Relaxed point defects in SrZnSi (P-6m2)

Each is one defect in a periodic cell, named by the atoms that it adds and removes. Nearby atoms may have rearranged, and its site needn't be the most stable one. Unless it was free, the lattice is the bulk crystal's, which may come from another functional.

One Sr vacancy (Si18Sr17Zn18), relaxed in r2SCAN:
53
Lattice="0 0 9.2882 12.6783 0 0 -6.3392 10.9798 0" pbc="T T T"
Sr 4.154 0.009 0
Sr 8.525 0.009 0
Sr 2.085 3.593 0
Sr 10.594 3.593 0
Sr 6.339 3.66 0
Sr 0 7.32 0
Sr 4.27 7.378 0
Sr 8.408 7.378 0
Si 6.339 1.218 2.307
Zn 0 2.39 2.318
Zn 4.223 2.438 2.339
Zn 8.455 2.438 2.339
Si 0 4.869 2.305
Si 4.224 4.881 2.307
Si 8.454 4.881 2.307
Zn -2.115 6.099 2.294
Zn 2.115 6.099 2.294
Zn 6.339 6.104 2.339
Si -2.122 8.545 2.305
Si 2.122 8.545 2.305
Zn -4.269 9.785 2.318
Zn 0 9.762 2.294
Zn 4.269 9.785 2.318
Si 2.13 1.23 2.388
Si 10.549 1.23 2.388
Si 6.339 8.521 2.388
Sr 0 0 4.644
Sr -2.111 3.664 4.644
Sr 2.111 3.664 4.644
Sr 6.339 3.66 4.644
Sr -4.222 7.319 4.644
Sr 0 7.32 4.644
Sr 4.222 7.319 4.644
Sr -2.11 10.976 4.644
Sr 2.11 10.976 4.644
Si 2.13 1.23 6.901
Si 10.549 1.23 6.901
Zn 4.223 2.438 6.949
Zn 8.455 2.438 6.949
Zn 6.339 6.104 6.949
Si 6.339 8.521 6.901
Si 6.339 1.218 6.981
Zn 0 2.39 6.97
Si 0 4.869 6.984
Si 4.224 4.881 6.981
Si 8.454 4.881 6.981
Zn -2.115 6.099 6.994
Zn 2.115 6.099 6.994
Si -2.122 8.545 6.984
Si 2.122 8.545 6.984
Zn -4.269 9.785 6.97
Zn 0 9.762 6.994
Zn 4.269 9.785 6.97

One Zn vacancy (Si18Sr18Zn17), relaxed in r2SCAN:
53
Lattice="0 0 9.2882 12.6783 0 0 -6.3392 10.9798 0" pbc="T T T"
Sr 6.339 3.662 0.007
Sr 4.228 7.319 0.007
Sr 8.45 7.319 0.007
Sr 0 0.054 0.086
Sr -2.066 3.633 0.086
Sr 2.066 3.633 0.086
Si 2.212 1.163 2.322
Si 6.339 1.2 2.322
Si 10.466 1.163 2.322
Zn 4.238 2.442 2.322
Zn 8.44 2.442 2.322
Si 4.234 4.884 2.322
Si 8.445 4.884 2.322
Si 0 4.995 2.322
Zn -2.121 6.109 2.322
Zn 2.121 6.109 2.322
Zn 6.339 6.1 2.322
Si -2.096 8.55 2.322
Si 2.096 8.55 2.322
Si 6.339 8.531 2.322
Zn -4.222 9.748 2.322
Zn 4.222 9.748 2.322
Zn 0 9.76 2.322
Sr 0 0.054 4.558
Sr -2.066 3.633 4.558
Sr 2.066 3.633 4.558
Sr 6.339 3.662 4.637
Sr 4.228 7.319 4.637
Sr 8.45 7.319 4.637
Sr 0 7.325 4.664
Sr -2.109 10.977 4.664
Sr 2.109 10.977 4.664
Si 2.097 1.229 6.966
Si 6.339 1.228 6.966
Si 10.581 1.229 6.966
Zn 0 2.44 6.966
Zn 4.211 2.451 6.966
Zn 8.467 2.451 6.966
Si 0 4.862 6.966
Si 4.218 4.875 6.966
Si 8.461 4.875 6.966
Zn -2.115 6.081 6.966
Zn 2.115 6.081 6.966
Zn 6.339 6.1 6.966
Si -2.12 8.536 6.966
Si 2.12 8.536 6.966
Si 6.339 8.549 6.966
Zn -4.243 9.767 6.966
Zn 0 9.76 6.966
Zn 4.243 9.767 6.966
Sr 0 7.325 9.268
Sr -2.109 10.977 9.268
Sr 2.109 10.977 9.268

One Si vacancy (Si17Sr18Zn18), relaxed in r2SCAN:
53
Lattice="0 0 9.2882 12.6783 0 0 -6.3392 10.9798 0" pbc="T T T"
Sr 2.113 3.694 0.001
Sr -2.084 10.963 0.001
Sr 6.31 10.963 0.001
Si 6.35 1.189 2.322
Si 10.555 1.189 2.322
Zn -0.157 2.531 2.322
Zn 4.383 2.531 2.322
Zn 8.452 2.466 2.322
Si 0.021 4.904 2.322
Si 4.205 4.904 2.322
Si 8.452 4.88 2.322
Zn -2.136 6.087 2.322
Zn 2.113 6.125 2.322
Zn 6.362 6.087 2.322
Si -2.081 8.546 2.322
Si 2.113 8.54 2.322
Si 6.307 8.546 2.322
Zn -4.226 9.578 2.322
Zn 0.022 9.747 2.322
Zn 4.204 9.747 2.322
Sr 2.113 3.694 4.643
Sr 0.008 7.324 4.65
Sr 4.218 7.324 4.65
Sr -2.084 10.963 4.643
Sr 2.113 10.971 4.65
Sr 6.31 10.963 4.643
Sr 6.354 3.669 4.676
Sr 10.55 3.669 4.676
Sr 8.452 7.302 4.676
Si 2.113 1.22 6.966
Si 6.34 1.215 6.966
Si 10.565 1.215 6.966
Zn -0.004 2.442 6.966
Zn 4.23 2.442 6.966
Zn 8.452 2.432 6.966
Si 0.004 4.883 6.966
Si 4.222 4.883 6.966
Si 8.452 4.88 6.966
Zn -2.106 6.104 6.966
Zn 2.113 6.105 6.966
Zn 6.332 6.104 6.966
Si -2.109 8.542 6.966
Si 2.113 8.54 6.966
Si 6.335 8.542 6.966
Zn -4.226 9.755 6.966
Zn 0.005 9.757 6.966
Zn 4.221 9.757 6.966
Sr 6.354 3.669 9.256
Sr 10.55 3.669 9.256
Sr 0.008 7.324 9.283
Sr 4.218 7.324 9.283
Sr 8.452 7.302 9.256
Sr 2.113 10.971 9.283
